Relaxed structures from a DFT study of Pt on Cu's site in Cu (Fm-3m)

They can include metastable forms and reference structures, such as a clean host or a free molecule. Learned potentials proposed many of the starting structures, and made any amorphous part.

A periodic cell (Cu215Pt), relaxed in r2SCAN:
216
Lattice="0 10.7276 10.7276 10.7276 0 10.7276 10.7276 10.7276 0" pbc="T T T"
Pt 0 0 0
Cu 1.821 1.821 0
Cu 3.583 3.583 0
Cu 5.364 5.364 0
Cu 7.145 7.145 0
Cu 8.907 8.907 0
Cu 1.821 0 1.821
Cu 0 1.821 1.821
Cu 3.586 1.794 1.794
Cu 1.794 3.586 1.794
Cu 5.366 3.577 1.79
Cu 3.577 5.366 1.79
Cu 7.15 5.361 1.79
Cu 8.934 7.142 1.794
Cu 5.361 7.15 1.79
Cu 7.142 8.934 1.794
Cu 10.728 8.907 1.821
Cu 8.907 10.728 1.821
Cu 3.583 0 3.583
Cu 1.794 1.794 3.586
Cu 5.366 1.79 3.577
Cu 0 3.583 3.583
Cu 3.579 3.579 3.579
Cu 7.152 3.576 3.576
Cu 1.79 5.366 3.577
Cu 5.364 5.364 3.577
Cu 8.938 5.361 3.577
Cu 7.149 7.149 3.579
Cu 10.728 7.145 3.583
Cu 3.576 7.152 3.576
Cu 5.361 8.938 3.577
Cu 8.934 8.934 3.586
Cu 12.521 8.934 3.586
Cu 7.145 10.728 3.583
Cu 10.728 10.728 3.585
Cu 8.934 12.521 3.586
Cu 5.364 0 5.364
Cu 3.577 1.79 5.366
Cu 7.15 1.79 5.361
Cu 1.79 3.577 5.366
Cu 5.364 3.577 5.364
Cu 8.938 3.577 5.361
Cu 0 5.364 5.364
Cu 3.577 5.364 5.364
Cu 7.151 5.364 5.364
Cu 10.728 5.364 5.364
Cu 1.79 7.15 5.361
Cu 5.364 7.151 5.364
Cu 8.938 7.15 5.366
Cu 12.517 7.15 5.366
Cu 3.577 8.938 5.361
Cu 7.15 8.938 5.366
Cu 10.728 8.938 5.365
Cu 14.305 8.938 5.366
Cu 5.364 10.728 5.364
Cu 8.938 10.728 5.365
Cu 12.517 10.728 5.365
Cu 7.15 12.517 5.366
Cu 10.728 12.517 5.365
Cu 8.938 14.305 5.366
Cu 7.145 0 7.145
Cu 8.934 1.794 7.142
Cu 7.149 3.579 7.149
Cu 10.728 3.583 7.145
Cu 0 7.145 7.145
Cu 3.579 7.149 7.149
Cu 1.794 8.934 7.142
Cu 3.583 10.728 7.145
Cu 5.361 1.79 7.15
Cu 3.576 3.576 7.152
Cu 1.79 5.361 7.15
Cu 5.364 5.364 7.151
Cu 8.938 5.366 7.15
Cu 12.517 5.366 7.15
Cu 7.152 7.152 7.152
Cu 10.728 7.152 7.152
Cu 14.303 7.152 7.152
Cu 5.366 8.938 7.15
Cu 8.94 8.94 7.152
Cu 12.515 8.94 7.152
Cu 16.089 8.938 7.15
Cu 7.152 10.728 7.152
Cu 10.728 10.728 7.152
Cu 14.303 10.728 7.152
Cu 5.366 12.517 7.15
Cu 8.94 12.515 7.152
Cu 12.515 12.515 7.152
Cu 7.152 14.303 7.152
Cu 10.728 14.303 7.152
Cu 8.938 16.089 7.15
Cu 8.907 0 8.907
Cu 7.142 1.794 8.934
Cu 10.728 1.821 8.907
Cu 5.361 3.577 8.938
Cu 8.934 3.586 8.934
Cu 12.521 3.586 8.934
Cu 3.577 5.361 8.938
Cu 7.15 5.366 8.938
Cu 10.728 5.365 8.938
Cu 14.305 5.366 8.938
Cu 1.794 7.142 8.934
Cu 5.366 7.15 8.938
Cu 8.94 7.152 8.94
Cu 12.515 7.152 8.94
Cu 16.089 7.15 8.938
Cu 0 8.907 8.907
Cu 3.586 8.934 8.934
Cu 7.152 8.94 8.94
Cu 10.728 8.94 8.94
Cu 14.303 8.94 8.94
Cu 17.87 8.934 8.934
Cu 1.821 10.728 8.907
Cu 5.365 10.728 8.938
Cu 8.94 10.728 8.94
Cu 12.515 10.728 8.94
Cu 16.09 10.728 8.938
Cu 3.586 12.521 8.934
Cu 7.152 12.515 8.94
Cu 10.728 12.515 8.94
Cu 14.303 12.515 8.94
Cu 5.366 14.305 8.938
Cu 8.94 14.303 8.94
Cu 12.515 14.303 8.94
Cu 7.15 16.089 8.938
Cu 10.728 16.09 8.938
Cu 8.934 17.87 8.934
Cu 8.907 1.821 10.728
Cu 7.145 3.583 10.728
Cu 10.728 3.585 10.728
Cu 5.364 5.364 10.728
Cu 8.938 5.365 10.728
Cu 12.517 5.365 10.728
Cu 3.583 7.145 10.728
Cu 7.152 7.152 10.728
Cu 10.728 7.152 10.728
Cu 14.303 7.152 10.728
Cu 1.821 8.907 10.728
Cu 5.365 8.938 10.728
Cu 8.94 8.94 10.728
Cu 12.515 8.94 10.728
Cu 16.09 8.938 10.728
Cu 3.585 10.728 10.728
Cu 7.152 10.728 10.728
Cu 10.728 10.728 10.728
Cu 14.303 10.728 10.728
Cu 17.871 10.728 10.728
Cu 5.365 12.517 10.728
Cu 8.94 12.515 10.728
Cu 12.515 12.515 10.728
Cu 16.09 12.517 10.728
Cu 7.152 14.303 10.728
Cu 10.728 14.303 10.728
Cu 14.303 14.303 10.728
Cu 8.938 16.09 10.728
Cu 12.517 16.09 10.728
Cu 10.728 17.871 10.728
Cu 8.934 3.586 12.521
Cu 7.15 5.366 12.517
Cu 10.728 5.365 12.517
Cu 5.366 7.15 12.517
Cu 8.94 7.152 12.515
Cu 12.515 7.152 12.515
Cu 3.586 8.934 12.521
Cu 7.152 8.94 12.515
Cu 10.728 8.94 12.515
Cu 14.303 8.94 12.515
Cu 5.365 10.728 12.517
Cu 8.94 10.728 12.515
Cu 12.515 10.728 12.515
Cu 16.09 10.728 12.517
Cu 7.152 12.515 12.515
Cu 10.728 12.515 12.515
Cu 14.303 12.515 12.515
Cu 17.87 12.521 12.521
Cu 8.94 14.303 12.515
Cu 12.515 14.303 12.515
Cu 16.089 14.305 12.517
Cu 10.728 16.09 12.517
Cu 14.305 16.089 12.517
Cu 12.521 17.87 12.521
Cu 8.938 5.366 14.305
Cu 7.152 7.152 14.303
Cu 10.728 7.152 14.303
Cu 5.366 8.938 14.305
Cu 8.94 8.94 14.303
Cu 12.515 8.94 14.303
Cu 7.152 10.728 14.303
Cu 10.728 10.728 14.303
Cu 14.303 10.728 14.303
Cu 8.94 12.515 14.303
Cu 12.515 12.515 14.303
Cu 16.089 12.517 14.305
Cu 10.728 14.303 14.303
Cu 14.303 14.303 14.303
Cu 17.876 14.306 14.306
Cu 12.517 16.089 14.305
Cu 16.091 16.091 14.305
Cu 14.306 17.876 14.306
Cu 8.938 7.15 16.089
Cu 7.15 8.938 16.089
Cu 10.728 8.938 16.09
Cu 8.938 10.728 16.09
Cu 12.517 10.728 16.09
Cu 10.728 12.517 16.09
Cu 14.305 12.517 16.089
Cu 12.517 14.305 16.089
Cu 16.091 14.305 16.091
Cu 14.305 16.091 16.091
Cu 17.878 16.091 16.091
Cu 16.091 17.878 16.091
Cu 8.934 8.934 17.87
Cu 10.728 10.728 17.871
Cu 12.521 12.521 17.87
Cu 14.306 14.306 17.876
Cu 16.091 16.091 17.878
Cu 17.876 17.876 17.876
